Relaxed structures from a DFT study of the Σ73 (981)[-111] symmetric tilt grain boundary in fcc Ir

They can include metastable forms and reference structures, such as a clean host or a free molecule. Learned potentials proposed many of the starting structures, and made any amorphous part.

The cleaved cell (Ir150), relaxed in r2SCAN:
150
Lattice="6.6597 0 0 -2.2199 13.4116 0 0 0 37.4487" pbc="T T F"
Ir -1.066 7.115 6.907
Ir 1.089 5.599 7.039
Ir 3.271 4.026 7.149
Ir 5.508 2.423 7.311
Ir 1.049 0.862 7.477
Ir 1.043 12.714 7.647
Ir 3.266 11.151 7.808
Ir -1.202 9.55 7.919
Ir 3.304 6.479 8.134
Ir 1.052 8.026 8.07
Ir 5.5 4.875 8.233
Ir 1.069 3.327 8.392
Ir 3.274 1.777 8.539
Ir 5.486 0.207 8.736
Ir -1.172 12.034 8.884
Ir 1.029 10.487 9.053
Ir 3.239 8.944 9.212
Ir -1.182 7.396 9.451
Ir 1.06 5.822 9.614
Ir 3.277 4.267 9.743
Ir 5.488 2.698 9.895
Ir 1.037 1.138 10.063
Ir 1.039 12.996 10.228
Ir 3.258 11.438 10.396
Ir -1.167 9.888 10.581
Ir 1.066 8.33 10.738
Ir 3.287 6.771 10.863
Ir 5.492 5.193 11.011
Ir 1.047 3.632 11.151
Ir 3.265 2.068 11.304
Ir 5.482 0.498 11.51
Ir -1.18 12.343 11.674
Ir 1.045 10.787 11.848
Ir 3.266 9.226 11.992
Ir -1.172 7.663 12.133
Ir 1.056 6.1 12.266
Ir 3.277 4.536 12.4
Ir 5.5 2.971 12.564
Ir 1.052 1.409 12.72
Ir 1.041 13.261 12.889
Ir 3.257 11.695 13.075
Ir -1.18 10.129 13.254
Ir 1.041 8.576 13.415
Ir 3.273 7.021 13.551
Ir 5.499 5.462 13.686
Ir 1.057 3.9 13.82
Ir 3.267 2.328 13.962
Ir 5.483 0.762 14.184
Ir -1.187 12.607 14.363
Ir 1.033 11.055 14.541
Ir 3.263 9.507 14.697
Ir -1.165 7.937 14.864
Ir 1.064 6.39 14.981
Ir 3.291 4.821 15.098
Ir 5.505 3.247 15.269
Ir 1.049 1.683 15.438
Ir 3.25 0.11 15.627
Ir 3.248 11.963 15.832
Ir -1.188 10.394 16
Ir 1.054 8.859 16.153
Ir 3.282 7.317 16.272
Ir 5.502 5.74 16.389
Ir 1.072 4.191 16.485
Ir 3.295 2.591 16.61
Ir 5.505 1.032 16.876
Ir -1.197 12.877 17.089
Ir 1.013 11.318 17.252
Ir 3.249 9.777 17.451
Ir -1.162 8.229 17.607
Ir 1.055 6.692 17.687
Ir 3.292 5.107 17.77
Ir 5.521 3.527 17.956
Ir 1.032 1.987 18.087
Ir 3.271 0.37 18.267
Ir 3.205 12.244 18.52
Ir -1.176 10.672 18.715
Ir 3.273 7.601 19.029
Ir 1.049 9.201 18.989
Ir 1.062 4.446 19.113
Ir 5.5 5.989 19.081
Ir 3.339 2.888 19.176
Ir 4.789 0.61 20.371
Ir 1.813 1.024 20.373
Ir -0.291 2.47 20.385
Ir 3.298 5.257 20.396
Ir 1.039 6.834 20.399
Ir -1.165 8.438 20.39
Ir 3.25 10.016 20.421
Ir -1.762 12.49 20.399
Ir 0.916 11.619 20.586
Ir 3.346 2.883 21.6
Ir 1.057 4.442 21.668
Ir 5.498 5.983 21.7
Ir 3.269 7.589 21.75
Ir 1.038 9.161 21.797
Ir -1.19 10.639 22.064
Ir 3.183 12.227 22.242
Ir 3.264 0.358 22.479
Ir 1.039 1.98 22.675
Ir 5.525 3.519 22.839
Ir 3.295 5.095 23.018
Ir 1.055 6.675 23.108
Ir -1.17 8.207 23.189
Ir 3.242 9.759 23.322
Ir 1.001 11.305 23.485
Ir -1.211 12.87 23.669
Ir 5.495 1.021 23.894
Ir 3.28 2.582 24.164
Ir 1.064 4.168 24.308
Ir 5.495 5.717 24.417
Ir 3.275 7.297 24.532
Ir 1.047 8.841 24.65
Ir -1.188 10.377 24.786
Ir 3.25 11.953 24.944
Ir 3.254 0.103 25.146
Ir 1.042 1.669 25.332
Ir 5.496 3.235 25.521
Ir 3.287 4.809 25.69
Ir 1.058 6.372 25.805
Ir -1.17 7.929 25.908
Ir 3.255 9.51 26.046
Ir 1.022 11.064 26.191
Ir -1.195 12.613 26.368
Ir 5.491 0.776 26.568
Ir 3.276 2.338 26.788
Ir 1.059 3.912 26.942
Ir 5.496 5.471 27.086
Ir 3.276 7.039 27.202
Ir 1.046 8.588 27.325
Ir -1.182 10.135 27.468
Ir 3.249 11.69 27.626
Ir 1.031 13.237 27.804
Ir 1.016 1.405 28.009
Ir 5.452 2.96 28.27
Ir 3.256 4.503 28.453
Ir 1.061 6.062 28.58
Ir -1.161 7.655 28.68
Ir 3.274 9.219 28.833
Ir 1.058 10.764 28.965
Ir -1.18 12.302 29.125
Ir 5.495 0.481 29.27
Ir 3.255 2.021 29.418
Ir 1.015 3.558 29.572
Ir 5.498 5.186 29.661
Ir 3.283 6.761 29.79
Ir 1.059 8.317 29.926
Ir -1.157 9.87 30.075
Ir 3.261 11.449 30.234
Ir 1.062 12.999 30.385
Ir 1.123 1.09 30.541
